Relaxed structures: W3Ba on amorphous Al2O3

The learned potential PET-MAD made the oxide and the electrode by melting and quenching. DFT then relaxed the atoms toward forces of 0.1 eV/Å.

A periodic stack of oxide and electrode (Al58Ba11O87W33), relaxed in r2SCAN:
189
Lattice="10.5 0 0 0 10.5 0 0 0 27.9554" pbc="T T T"
O 3.639 9.768 0.007
O 7.971 1.961 0.162
O 10.389 6.27 0.215
Al 0.608 2.635 0.347
O 5.495 6.246 0.344
O 7.971 7.906 0.295
Al 7.523 9.681 0.435
O 8.114 5.411 0.54
O 2.352 2.006 0.576
Al 3.757 0.918 0.711
O 9.735 3.521 1.13
O 10.444 0.922 1.18
Al 4.239 5.296 1.162
Al 6.635 7.218 1.254
O 1.329 8.724 1.359
O 2.621 5.912 1.459
O 6.062 8.861 1.469
Al 9.576 5.242 1.677
Al 8.283 1.858 1.939
O 7.698 0.135 1.971
O 4.868 0.889 2.078
O 6.957 2.938 2.522
O 4.912 4.521 2.553
O 6.484 6.482 2.837
Al 6.022 10.047 2.79
Al 10.449 0.534 2.904
O 0.28 5.821 2.881
Al 1.245 8.906 3.03
Al 6.836 4.669 3.126
Al 1.979 6.032 3.093
Al 5.544 2.086 3.237
O 8.573 5.04 3.265
O 9.437 1.865 3.421
O 1.621 0.134 3.487
O 10.005 9.354 3.451
O 2.023 7.609 3.919
O 5.104 8.916 4.023
O 2.551 4.748 4.133
O 6.335 0.765 4.159
O 4.265 2.682 4.275
Al 4.37 4.497 4.278
Al 5.845 7.274 4.279
Al 9.784 5.688 4.402
O 6.239 4.272 4.769
O 4.582 6.194 4.987
Al 9.735 2.556 5.092
Al 9.672 8.929 5.169
Al 1.633 0.365 5.293
O 10.474 4.258 5.286
O 10.188 7.184 5.301
O 7.217 7.503 5.27
O 0.593 1.658 5.64
Al 4.418 9.526 5.601
Al 1.773 4.398 5.742
Al 1.58 7.676 5.716
O 3.364 0.485 5.751
Al 6.993 0.788 5.832
O 0.862 9.332 5.818
O 8.143 2.33 5.88
Al 4.051 2.147 5.952
O 8.38 9.86 5.987
Al 6.822 3.536 6.286
O 3.358 8.263 6.285
O 2.08 6.071 6.432
O 5.738 2.091 6.535
O 3.003 3.421 6.52
O 5.902 9.87 6.512
Al 3.849 6.557 6.583
Al 7.186 8.604 6.587
O 7.009 4.575 7.644
O 4.752 6.288 8.017
O 7.222 7.762 8.083
Al 6.558 6.112 8.509
Ba 4.314 8.455 9.835
Ba 7.751 3.105 9.996
Ba 1.312 0.973 10.104
Ba 4.088 4.261 10.066
Ba 8.134 9.189 10.173
Ba 0.079 6.048 10.395
W 6.942 6.385 11.331
W 5.3 0.7 12.72
W 0.167 3.422 12.749
W 2.861 2.087 12.94
W 2.855 7.373 12.901
W 2.676 10.007 12.917
W 5.239 5.901 12.982
W 5.563 8.54 12.974
W 8 4.861 13.126
W 0.219 8.761 13.057
W 0.1 0.908 13.157
W 2.598 4.767 13.196
W 8.061 2.225 13.274
W 8.385 7.455 13.26
W 8.029 10.11 13.374
W 5.498 3.226 13.478
W 0.236 6.002 13.549
W 6.233 0.423 15.048
W 1.115 3.046 15.144
W 3.862 9.464 15.05
W 3.634 1.634 15.241
W 3.711 6.87 15.175
W 9.173 4.192 15.33
W 1.27 8.16 15.288
W 1.2 0.38 15.378
W 3.786 4.255 15.373
W 6.431 5.527 15.408
W 6.489 8.193 15.361
W 8.928 1.637 15.534
W 9.244 9.473 15.456
W 8.928 6.859 15.712
W 6.501 2.975 15.848
W 1.188 5.639 15.824
Ba 4.481 6.996 18.101
Ba 7.087 0.114 18.22
Ba 0.277 8.408 18.447
Ba 3.526 2.622 18.597
Ba 8.559 4.72 18.559
O 1.139 6.341 20.102
O 3.965 5.11 20.166
O 8.923 7.293 20.37
O 4.889 1.34 20.75
O 7.139 4.742 20.937
Al 2.535 5.768 20.995
O 5.814 7.044 21.012
Al 5.485 5.224 21.077
Al 10.302 6.59 21.231
O 6.979 9.414 21.271
Al 7.531 7.733 21.361
Al 5.851 0.167 21.739
O 9.799 4.972 21.945
O 3.144 7.162 21.998
Al 4.624 2.44 22.186
Al 4.723 7.876 22.181
Al 8.091 4.911 22.407
O 1.829 5.143 22.494
O 4.51 9.595 22.487
O 5.031 4.351 22.642
O 0.33 7.553 22.62
O 6.368 1.546 22.719
O 8.103 6.784 22.909
Al 0.39 4.579 23.326
Al 1.859 6.775 23.402
O 3.962 1.494 23.584
O 8.028 3.684 23.601
O 5.439 7.139 23.593
Al 2.146 2.205 23.819
Al 3.46 10.209 23.782
O 1.766 0.365 24.004
Al 7.313 2.177 24.039
Al 4.819 5.492 23.991
O 0.495 3.003 24.117
Al 9.54 7.231 24.098
O 0.339 5.99 24.457
O 2.406 8.401 24.468
O 3.223 5.97 24.582
O 9.879 9.005 24.647
O 8.677 1.22 24.806
O 7.041 9.124 24.882
Al 1.036 9.532 24.906
Al 6.574 7.428 25.032
Al 8.47 9.963 25.32
Al 4.428 1.651 25.371
O 6.146 2.067 25.387
Al 9.807 2.572 25.41
O 5.908 5.582 25.386
O 4.179 10.378 25.394
O 2.946 2.666 25.468
O 8.368 6.923 25.629
Al 3.389 7.346 25.625
O 4.98 7.921 26.134
O 9.097 3.877 26.254
O 0.191 1.762 26.746
Al 4.98 9.573 26.724
O 1.11 9.695 26.699
Al 5.616 5.035 26.985
O 2.371 7.216 27.065
O 8.852 10.005 27.091
Al 6.395 1.887 27.204
Al 2.959 3.13 27.179
O 6.31 0.022 27.34
O 4.516 1.853 27.309
Al 8.845 6.651 27.329
O 6.511 3.677 27.443
Al 10.37 0.209 27.513
O 1.463 4.096 27.55
O 3.985 4.526 27.521
Al 8.283 3.721 27.747
Al 1.557 5.821 27.899
Al 2.147 8.82 27.856

A periodic stack of oxide and electrode (Al58Ba11O87W33), relaxed in r2SCAN:
189
Lattice="10.5 0 0 0 10.5 0 0 0 27.3415" pbc="T T T"
O 9.968 0.691 0.142
O 2.729 1.862 0.231
O 7.333 2.241 0.415
O 2.342 9.92 0.429
Al 2.361 7.879 0.622
O 4.108 8.062 0.77
Al 0.525 9.867 0.847
O 6.295 7.201 0.938
Al 8.393 0.919 0.98
O 0.548 3.073 1.02
O 5.403 3.572 1.116
Al 7.256 3.97 1.222
Al 1.719 4.559 1.26
O 2.481 6.233 1.437
Al 2.646 0.81 1.611
O 0.857 8.222 1.62
O 0.233 5.188 2.117
Al 7.771 7.056 2.119
Al 5.148 7.913 2.272
O 1.12 0.381 2.397
Al 10.051 3.574 2.365
O 7.094 5.375 2.435
Al 4.449 3.216 2.541
O 8.338 3.393 2.526
O 8.836 0.49 2.589
Al 0.322 6.871 2.639
O 4 1.449 2.699
O 2.947 4.135 2.653
Al 3.023 5.886 3.058
O 6.751 8.264 3.087
O 9.22 7.204 3.283
O 4.259 9.19 3.353
Al 10.281 0.818 3.468
O 4.575 6.558 3.479
O 10.465 2.591 3.808
Al 4.711 0.333 3.869
Al 7.342 4.347 3.902
O 1.641 6.591 3.899
O 5.475 3.575 3.966
O 6.399 0.292 4.562
Al 6.851 9.029 4.667
O 9.603 5.077 4.937
O 7.208 5.905 4.962
Al 8.897 6.711 4.977
O 10.253 0.079 5.092
O 7.907 3.058 5.109
Al 5.526 6.416 5.051
Al 9.685 3.409 5.192
Al 3.839 8.805 5.182
O 3.788 0.086 5.363
O 5.483 8.152 5.516
O 8.256 8.491 5.535
Al 4.682 3.566 5.614
Al 7.039 1.617 5.714
Al 1.477 6.68 5.67
O 10.4 7.432 5.897
O 3.102 2.802 5.973
O 4.757 5.232 6.075
O 2.738 7.842 6.071
Al 9.849 9.082 6.076
O 5.489 2.165 6.383
O 0.138 2.669 6.546
O 1.669 5.21 6.533
Al 9.987 0.994 6.66
O 8.241 1.052 6.819
Al 3.788 1.211 6.782
Al 1.758 3.53 6.924
O 10.32 9.998 7.542
Ba 3.617 6.068 8.404
O 2.268 3.458 8.583
Ba 8.611 5.209 8.827
Ba 8.249 0.117 9.456
Ba 1.87 9.656 9.511
Ba 4.713 2.133 9.978
W 1.622 3.668 10.44
W 6.802 7.691 10.978
W 0.468 5.707 11.399
W 9.953 2.957 11.723
W 5.863 5.37 11.716
W 9.349 7.873 11.696
W 3.18 5.422 11.763
W 7.306 2.877 12.112
W 8.442 5.382 12.064
W 4.41 7.984 12.116
W 0.24 10.458 12.185
W 2.424 2.155 12.402
W 6.464 9.927 12.386
W 1.54 7.628 12.736
W 4.626 3.481 13.199
W 8.552 0.827 13.293
W 4.662 0.702 13.463
W 6.987 7.401 13.539
W 2.279 9.908 13.507
W 1.52 4.501 13.569
W 9.665 9.011 14.021
W 0.594 1.682 14.054
W 4.263 5.959 14.085
W 9.79 6.23 14.129
W 9.109 3.414 14.206
W 6.785 4.752 14.384
W 4.514 8.541 14.492
W 6.684 2.011 14.622
W 6.869 9.79 14.943
W 0.348 4.027 15.812
W 6.068 6.67 15.949
W 8.325 7.89 15.967
Ba 3.325 2.153 16.114
W 8.691 5.363 16.275
Ba 1.663 7.361 16.303
Ba 9.671 0.778 16.94
Ba 6.397 3.619 18.13
Ba 5.919 8.947 18.358
Al 2.736 0.596 19.382
O 5.374 2.184 20.205
O 7.803 0.802 20.328
Ba 10.497 5.873 20.339
O 7.904 8.338 20.3
O 2.214 9.73 20.336
O 10.237 3.192 20.497
O 2.574 2.058 20.639
O 10.182 0.472 20.725
O 5.26 9.9 20.848
Al 9.137 1.909 20.942
Al 8.774 9.746 20.912
Al 6.162 0.877 21.04
Al 4.105 2.796 21.175
O 4.256 4.568 21.169
O 5.587 7.139 21.342
Al 1.229 2.93 21.38
Al 7.392 7.156 21.435
Al 0.894 9.882 21.389
O 7.333 5.242 21.611
O 10.206 8.561 21.616
Al 5.564 5.445 21.83
O 1.833 4.477 22.008
Al 4.848 8.652 21.953
O 8.499 2.479 22.528
O 8.442 10.066 22.644
O 6.242 1.337 22.733
Al 8.32 4.253 22.835
O 4.051 2.813 22.991
Al 3.41 4.511 22.973
O 9.872 4.988 23.028
O 3.383 8.603 22.972
O 0.801 2.497 23.052
O 8.012 7.392 23.052
O 1.174 10.327 23.112
Al 9.364 8.586 23.309
O 5.038 5.313 23.51
O 5.784 8.822 23.461
Al 7.895 1 23.606
Al 0.763 4.192 23.733
Al 1.91 8.927 23.898
Al 0.56 1.173 24.136
Al 5.237 1.909 24.125
O 0.436 7.98 24.119
O 2.331 4.949 24.355
O 7.611 4.397 24.462
Al 7.02 8.023 24.475
Al 4.387 9.366 24.473
O 4.183 0.626 24.723
O 9.436 0.806 24.705
O 6.777 0.992 25.042
O 8.482 8.876 24.973
Al 5.893 5.005 25.094
O 0.014 3.62 25.416
O 2.814 9.276 25.352
O 1.575 1.367 25.533
O 5.379 3.254 25.504
Al 9.006 4.534 25.631
O 6.788 6.663 25.671
Al 0.243 7.487 25.815
O 9.539 6.231 25.891
O 5.558 8.857 25.855
Al 2.775 5.551 25.958
O 4.491 5.924 26.093
Al 9.195 10.134 26.106
Al 3.029 0.479 26.257
O 1.841 7.005 26.412
Al 6.27 10.423 26.354
O 10.48 8.995 26.641
Al 1.248 2.7 26.736
O 2.186 4.268 26.938
Al 5.276 7.35 26.877
Al 5.64 2.429 27.094
O 7.947 4.72 27.099
Al 8.163 6.567 27.06
O 4.986 0.787 27.166
O 7.733 10.13 27.241

A periodic stack of oxide and electrode (Al58Ba11O87W33), relaxed in r2SCAN:
189
Lattice="10.5 0 0 0 10.5 0 0 0 27.8989" pbc="T T T"
O 8.28 7.989 0.162
O 6.173 10.209 0.343
O 0.696 0.677 0.444
O 8.327 1.741 0.621
O 5.667 7.074 0.596
Al 6.459 5.534 0.805
Al 6.633 8.515 0.797
Al 9.388 6.813 0.928
Al 2.349 0.891 1.178
Al 3.443 5.714 1.335
Al 9.88 1.435 1.416
O 4.95 4.627 1.428
Al 1.879 8.365 1.546
Al 7.162 0.609 1.696
O 7.965 5.983 1.82
O 0.416 7.321 1.838
O 3.063 2.278 1.981
O 6.006 1.816 2.222
Al 4.749 2.971 2.316
O 3.16 7.306 2.308
O 2.122 9.981 2.321
O 2.197 4.859 2.352
O 6.953 9.187 2.423
O 8.912 0.397 2.514
O 0.255 2.533 2.502
Al 1.036 6.021 3.036
Al 2.226 3.129 3.33
O 10.05 5.165 3.279
Al 8.363 5.567 3.469
Al 9.984 3.369 3.91
O 4.03 3.583 3.854
Al 6.967 8.552 4.044
Al 3.513 7.448 4.125
Al 1.974 10.283 4.075
Al 9.247 0.234 4.198
O 8.172 3.974 4.276
O 8.049 7.051 4.406
O 5.408 7.769 4.405
O 2.492 1.402 4.47
O 1.611 6.902 4.456
O 1.126 3.732 4.669
O 0.291 9.865 4.673
O 3.128 9.114 4.762
O 9.671 1.808 4.885
O 7.707 10.081 4.933
O 3.855 6.103 5.349
Al 4.32 4.377 5.377
O 5.352 1.509 5.633
Al 3.643 1.591 5.851
O 5.941 4.835 5.939
Al 7.516 3.942 5.966
Al 5.405 6.844 5.984
Al 6.795 0.731 6.149
Al 8.429 6.777 6.177
Al 1.144 6.872 6.181
O 3.252 3.317 6.41
Al 1.501 3.807 6.388
O 9.955 7.622 6.366
Al 0.136 9.28 6.389
Al 3.279 9.207 6.558
Al 9.629 1.763 6.664
O 7.843 2.24 6.662
O 8.584 5.128 6.719
O 6.927 7.452 6.75
O 1.684 8.475 6.872
O 3.142 0.369 7.037
O 1.327 5.407 7.059
O 4.577 8.151 7.094
O 9.953 0.119 7.259
O 0.39 2.79 7.314
O 6.633 10.252 7.578
Al 6.179 8.588 8.011
Ba 10.046 4.762 9.111
Ba 1.536 0.983 9.279
Ba 6.078 1.476 9.643
Ba 8.912 9.541 9.86
Ba 3.486 4.663 9.979
Ba 3.717 8.382 10.466
Ba 7.028 6.215 10.695
W 0.808 7.407 11.599
W 1.786 2.635 12.281
W 4.028 1.29 12.487
W 9.734 1.252 12.525
W 9.845 3.929 12.466
W 7.171 2.748 12.594
W 7.242 0.06 12.771
W 1.816 10.32 12.762
W 4.712 3.925 12.906
W 2.124 5.122 13.046
W 9.919 9.1 13.025
W 4.766 9.243 13.284
W 9.963 6.345 13.39
W 7.437 7.95 13.416
W 4.928 6.469 13.637
W 2.264 7.671 13.646
W 7.503 5.168 13.652
W 5.777 1.277 14.521
W 2.837 2.489 14.598
W 0.331 1.044 14.771
W 0.226 3.821 14.795
W 8.28 2.567 14.873
W 2.972 10.229 14.946
W 8.371 10.341 15.088
W 5.596 3.85 15.223
W 3.139 5.111 15.379
W 0.523 8.952 15.36
W 5.932 9.132 15.387
W 8.568 7.707 15.601
W 0.753 6.312 15.659
W 8.455 5.043 15.929
W 6.049 6.417 15.895
W 3.597 7.743 15.872
Ba 5.713 0.915 17.883
Ba 10.41 2.035 17.854
Ba 0.257 7.384 18.773
Ba 4.999 5.373 18.95
O 8.55 1.106 19.511
Al 8.007 9.963 20.16
O 6.265 2.971 20.379
Al 7.742 2.059 20.729
O 1.985 9.015 20.771
O 9.684 9.259 20.846
O 9.417 6.314 20.919
O 3.031 6.14 21.028
O 4.343 0.896 21.13
O 6.62 5.776 21.068
O 0.984 1.383 21.285
O 4.895 8.384 21.296
O 8.912 3.308 21.401
Al 8.226 5.114 21.418
Al 3.126 7.876 21.445
Al 0.692 10.002 21.404
O 7.083 0.555 21.501
Al 5.047 2.542 21.516
O 3.322 3.231 21.478
Al 2.738 1.508 21.692
Al 5.553 10.097 21.7
Al 6.258 7.314 21.844
Al 9.287 7.798 21.894
Al 2.639 4.805 22.107
Al 0.022 2.817 22.168
O 7.667 8.195 22.283
O 0.846 4.463 22.461
O 0.633 9.79 23.14
O 8.414 5.341 23.21
O 10.445 7.287 23.249
O 2.804 7.733 23.204
O 5.253 2.455 23.265
O 2.781 1.024 23.391
O 5.201 10.054 23.432
Al 10.203 5.549 23.499
O 5.735 6.942 23.542
O 3.61 5.032 23.664
O 0.15 2.161 23.813
Al 4.024 6.751 24.075
Al 1.261 8.252 24.108
Al 1.261 0.553 24.227
Al 4.418 1.062 24.222
Al 7.089 5.967 24.34
Al 4.775 3.781 24.407
O 6.093 4.707 24.941
Al 5.442 9.127 24.987
O 10.414 4.868 25.121
O 3.811 2.574 25.273
O 1.803 9.554 25.272
Al 0.124 2.984 25.463
O 1.61 6.923 25.484
O 4.225 7.797 25.53
O 8.242 6.509 25.611
O 6.972 8.866 25.646
O 4.726 0.083 25.711
O 1.126 1.345 25.889
O 9.042 3.189 26.262
Al 8.438 8.268 26.264
O 9.892 9.212 26.28
Al 8.892 5.037 26.446
Al 2.597 2.294 26.478
O 1.54 3.716 26.552
Al 1.194 5.507 26.576
Al 2.781 7.714 26.583
Al 0.839 10.026 26.785
O 6.084 2.21 26.934
Al 5.181 0.804 27.235
Al 7.62 2.812 27.303
O 10.131 5.789 27.546
O 3.379 1.166 27.643
O 7.476 4.603 27.579
O 2.666 6.172 27.65
O 2.028 8.856 27.753

A periodic stack of oxide and electrode (Al58Ba11O87W33), relaxed in r2SCAN:
189
Lattice="10.5 0 0 0 10.5 0 0 0 27.448" pbc="T T T"
O 7.852 3.565 0.105
O 8.639 6.258 0.188
Al 7.273 7.43 0.216
O 8.043 0.832 0.311
O 5.095 3.763 0.271
O 5.518 7.178 0.398
Al 4.729 5.604 0.572
O 2.961 5.682 0.97
O 3.416 9.103 1.055
O 4.152 1.371 1.263
Al 6.557 3.621 1.281
Al 1.792 8.146 1.336
Al 2.573 0.239 1.424
Al 5.231 8.787 1.415
Al 0.421 2.627 1.46
O 0.351 6.811 1.512
O 7.152 8.659 1.473
Al 8.25 1.127 2.014
O 1.205 4.04 2.026
O 6.028 5.139 1.994
O 1.761 1.656 2.127
O 1.187 9.662 2.117
O 6.728 2.155 2.305
O 9.508 2.328 2.514
Al 1.922 5.605 2.513
O 8.986 10.17 2.641
Al 5.164 1.376 2.709
O 5.443 10.138 2.779
O 2.404 7.347 2.86
Al 8.076 8.694 2.965
Al 9.856 6.638 3.063
O 8.042 6.744 3.085
O 5.114 7.564 3.12
Al 2.456 2.977 3.191
Al 6.314 6.243 3.32
O 3.171 4.628 3.447
Al 0.176 9.797 3.618
O 4.052 2.195 3.817
O 0.539 5.735 3.976
O 9.719 8.229 4.01
Al 3.58 7.697 4.101
Al 10.019 2.307 4.217
O 1.233 2.701 4.49
Al 5.735 9.787 4.506
O 7.303 8.982 4.59
O 10.044 0.613 4.708
O 5.699 5.581 4.889
Al 3.991 4.982 4.974
O 1.466 9.374 4.985
O 5.986 0.96 5.056
O 4.152 9.151 5.056
O 2.983 6.422 5.34
O 8.816 2.931 5.388
Al 4.561 2.192 5.633
Al 1.222 5.782 5.606
Al 8.605 8.245 5.585
Al 2.871 10.029 5.941
Al 7.243 1.964 6.022
O 3.437 3.667 5.991
O 3.098 1.245 6.24
Al 1.861 2.708 6.187
O 7.97 6.834 6.298
Al 9.715 0.518 6.456
O 0.828 4.277 6.514
O 5.901 2.893 6.596
Al 6.322 6.251 6.579
Al 0.884 8.621 6.552
O 9.709 9.232 6.614
O 0.664 6.942 6.76
Al 9.793 3.382 6.888
O 0.346 1.842 7.021
O 8.169 0.953 7.08
O 2.263 9.268 7.417
O 8.802 3.794 8.198
Ba 9.38 6.223 8.782
Ba 3.014 6.652 8.768
Ba 6.159 3.815 9.231
Ba 2.607 0.389 9.726
Ba 9.243 1.657 9.807
Ba 6.243 9.139 10.291
W 0.394 8.986 11.651
W 8.608 7.536 11.841
W 2.969 7.659 11.853
W 0.308 6.266 12.052
W 5.416 6.303 12.125
W 2.692 4.993 12.186
W 7.946 4.993 12.299
W 5.145 3.696 12.493
W 10.409 3.65 12.511
W 7.668 2.32 12.726
W 2.424 2.382 12.714
W 4.928 1.047 12.953
W 10.203 0.978 12.985
W 2.18 10.254 13.22
W 7.422 10.206 13.309
W 4.62 8.947 13.501
W 7.058 7.588 13.934
W 9.86 8.791 13.894
W 1.818 7.531 14.119
W 9.627 6.097 14.296
W 4.282 6.231 14.378
W 1.616 4.845 14.497
W 6.871 4.958 14.629
W 9.356 3.548 14.828
W 4.088 3.592 14.785
W 1.365 2.278 14.979
W 6.604 2.296 14.966
W 9.114 0.923 15.247
W 3.848 0.991 15.256
W 1.041 10.178 15.513
W 6.205 10.162 15.51
W 3.418 8.903 15.79
W 5.617 7.65 16.089
Ba 8.809 8.064 17.303
Ba 2.154 6.205 17.501
Ba 6.573 4.071 17.885
Ba 0.789 2.015 18.07
Ba 4.651 10.155 18.647
O 10.429 6.552 19.305
O 7.84 5.502 19.722
Al 9.505 5.355 20.237
O 2.836 1.049 20.483
O 0.057 1.095 20.508
Al 0.225 7.743 20.571
O 7.937 2.703 20.907
O 10.451 3.923 20.897
O 9.311 8.673 20.917
O 1.599 8.845 20.927
Al 1.408 0.126 21.015
O 4.929 3.145 21.233
Al 9.57 2.295 21.277
Al 7.348 6.154 21.278
Al 3.444 2.265 21.557
O 1.207 6.485 21.586
O 6.605 7.756 21.601
Al 6.605 3.245 21.82
O 9.061 6.052 21.904
O 2.685 3.883 21.952
Al 1.147 4.743 21.988
O 6.258 5.013 22.039
Al 8.062 8.822 22.1
Al 4.377 4.732 22.209
O 3.851 6.465 22.305
Al 2.336 7.697 22.312
O 3.786 8.919 22.533
Al 5.127 7.716 22.623
O 7.354 10.261 22.692
O 1.602 0.315 22.812
O 9.472 1.666 23.02
O 3.946 1.468 23.138
O 6.589 2.398 23.421
Al 3.257 10.354 23.399
Al 10.006 6.704 23.545
Al 7.821 1.114 23.609
O 0.424 5.055 23.575
O 8.601 7.924 23.557
O 1.118 7.887 23.825
Al 0.422 1.11 23.859
O 4.679 4.21 23.987
Al 4.986 2.435 24.234
O 5.79 7.203 24.179
O 1.013 2.55 24.758
Al 7.591 7.293 24.873
Al 0.203 4.136 25.032
Al 5.215 5.651 24.971
O 3.117 9.616 25.032
O 0.58 0.1 25.304
O 9.334 6.364 25.292
Al 1.373 8.953 25.31
O 7.9 0.944 25.386
O 9.091 3.608 25.489
O 6.849 5.694 25.712
O 4.617 1.603 25.79
O 3.989 5.585 26.209
O 7.615 8.48 26.232
Al 1.326 1.645 26.3
Al 8.278 4.935 26.39
O 0.811 5.185 26.423
Al 4.024 10.364 26.384
Al 8.659 2.165 26.623
Al 7.23 10.216 26.614
O 2.487 3.121 26.886
Al 2.482 4.902 26.893
O 1.073 8.057 26.868
O 2.483 0.55 27.086
Al 10.37 6.667 27.061
O 5.538 9.906 27.149
O 10.411 2.097 27.307
Al 4.053 2.43 27.298

A periodic stack of oxide and electrode (Al58Ba11O87W33), relaxed in r2SCAN:
189
Lattice="10.5 0 0 0 10.5 0 0 0 27.6563" pbc="T T T"
O 10.114 10.139 0.037
O 7.673 8.554 0.101
Al 9.979 3.43 0.428
O 1.88 6.075 0.563
O 6.855 6.109 0.654
Al 0.241 6.448 0.793
O 9.116 1.929 1.023
O 1.252 3.285 1.127
O 6.579 3.485 1.139
O 4.529 1.644 1.228
O 4.014 4.55 1.191
Al 7.299 1.814 1.263
O 9.877 5.013 1.419
O 2.418 9.604 1.43
O 6.702 0.132 1.532
Al 4.953 10.353 1.535
Al 9.933 0.438 1.645
O 5.555 8.422 1.56
Al 7.429 9.054 1.807
Al 4.961 3.225 1.899
Al 2.774 5.563 1.957
O 0.236 7.797 1.985
O 0.841 1.08 2.399
Al 7.053 6.019 2.425
Al 1.817 8.372 2.511
O 8.983 9.749 2.602
O 3.109 7.211 2.658
O 7.871 7.559 2.765
Al 2.446 0.348 2.905
Al 1.303 2.862 2.871
Al 4.788 7.644 3.031
O 7.499 1.932 3.076
O 7.924 4.732 3.235
Al 9.663 4.806 3.195
O 5.478 6.017 3.173
O 4.192 10.257 3.167
Al 9.502 8.014 3.34
O 2.074 4.763 3.383
O 2.753 2.044 3.47
O 5.362 3.45 3.571
O 10.335 3.311 3.798
O 1.585 9.515 3.849
O 10.069 6.319 3.909
Al 7.112 3.404 4.129
Al 8.041 0.941 4.458
O 5.36 8.393 4.471
Al 4.938 4.871 4.625
Al 4.97 10.154 4.948
O 9.761 0.662 5.031
O 9.921 8.432 5.102
O 6.743 0.035 5.165
Al 3.054 2.27 5.202
Al 2.432 5.276 5.152
O 3.903 6.294 5.187
O 8.116 2.535 5.337
Al 0.529 9.881 5.292
Al 9.973 2.501 5.532
O 3.557 3.929 5.452
O 6.42 4.546 5.518
O 4.238 1.127 5.613
Al 10.227 6.692 5.638
O 1.379 2.288 5.794
Al 4.754 7.611 5.981
O 1.293 6.135 6.147
O 8.825 5.958 6.32
O 4.214 9.192 6.464
O 1.529 9.863 6.654
O 6.163 6.97 6.835
Al 7.211 5.447 6.853
Ba 7.936 9.046 7.091
Ba 5.933 2.248 7.255
W 1.011 2.981 7.664
Al 2.961 9.789 7.651
W 9.563 4.409 7.807
W 1.299 5.596 8.448
W 5.841 6.597 8.886
W 9.209 1.979 9.026
W 1.108 1.091 9.535
W 2.742 3.364 9.62
W 7.62 4.729 9.614
W 9.819 6.736 9.739
W 3.534 6.061 9.79
W 4.715 8.742 9.941
W 3.792 0.774 9.968
W 1.673 8.697 10.005
W 9.294 9.969 10.149
W 5.262 3.864 10.215
W 6.57 0.36 10.252
W 7.512 7.995 10.427
W 10.397 3.75 10.495
W 8.017 2.441 11.224
W 1.405 5.746 11.302
W 5.694 6.485 11.659
W 0.075 1.005 11.791
W 8.721 5.533 11.843
W 10.398 8.154 11.753
W 5.049 1.925 11.925
W 2.079 2.691 11.92
W 2.507 10.173 11.874
W 3.143 7.538 12.216
W 3.732 4.712 12.283
W 5.204 9.204 12.297
W 7.781 10.256 12.314
W 6.481 4.109 12.597
W 7.809 7.714 12.888
Ba 0.574 4.923 14.314
Ba 0.517 9.239 14.751
Ba 3.539 1.724 14.851
Ba 7.95 1.967 14.933
Ba 5.368 6.356 14.99
Ba 3.764 7.165 18.699
Ba 0.467 4.089 18.833
Ba 4.565 3.271 19.4
O 2.59 5.198 19.807
Ba 1.012 9.426 20.053
Al 7.931 3.869 20.342
O 6.411 4.491 21.014
O 3.758 8.608 21.051
O 8.212 2.274 21.246
Al 1.907 2.156 21.279
O 6.855 9.893 21.252
O 0.403 3.178 21.426
O 6.371 7.456 21.391
O 9.566 8.256 21.427
Al 2.461 5.585 21.469
Al 5.349 9 21.626
Al 7.87 8.432 21.705
O 1.705 7.176 21.779
O 0.685 0.757 21.889
Al 5.838 5.832 21.93
Al 7.176 1.018 21.98
O 4.089 5.8 22.137
Al 9.748 1.867 22.174
O 9.841 5.536 22.2
Al 0.009 7.092 22.384
O 5.639 1.536 22.518
Al 3.137 8.111 22.737
O 8.677 0.472 22.863
O 2.757 1.748 23
O 1.962 4.696 22.961
Al 0.199 4.276 23.055
O 4.794 9.116 23.31
Al 1.616 0.494 23.374
O 1.959 9.276 23.362
O 7.74 8.4 23.486
Al 4.394 1.996 23.62
O 10.052 2.718 23.685
O 6.285 5.832 23.679
Al 3.369 5.19 23.943
O 4.577 3.755 23.995
O 3.307 7.042 24.193
O 0.209 7.372 24.166
Al 8.44 9.897 24.217
Al 6.168 4.302 24.602
Al 6.895 7.263 24.568
O 7.445 3.118 24.68
O 6.949 0.057 24.845
O 10.198 4.807 24.832
Al 0.892 8.905 24.826
O 0.832 0.248 24.893
Al 5.354 9.799 24.857
O 4.553 0.945 25.119
Al 9.392 3.252 25.296
Al 9.729 6.383 25.34
O 9.529 9.175 25.377
Al 7.323 1.596 25.6
O 8.024 6.491 25.573
O 9.027 1.411 25.744
O 2.972 5.235 25.736
O 5.873 8.247 25.684
Al 3.116 7.022 25.98
O 2.13 8.558 26.199
O 5.801 4.598 26.308
Al 0.104 0.891 26.38
O 0.378 2.775 26.539
O 3.625 2.963 26.813
O 8.679 3.963 26.938
Al 4.676 1.476 26.97
Al 4.138 4.793 27.023
O 10.125 7.145 26.968
Al 9.241 8.711 27.043
O 1.858 0.879 27.128
O 6.457 1.673 27.075
O 4.408 6.75 27.174
Al 1.993 2.618 27.322
Al 2.625 9.836 27.377
O 4.372 10.176 27.387
Al 7.125 4.572 27.483
Al 6.015 7.585 27.498
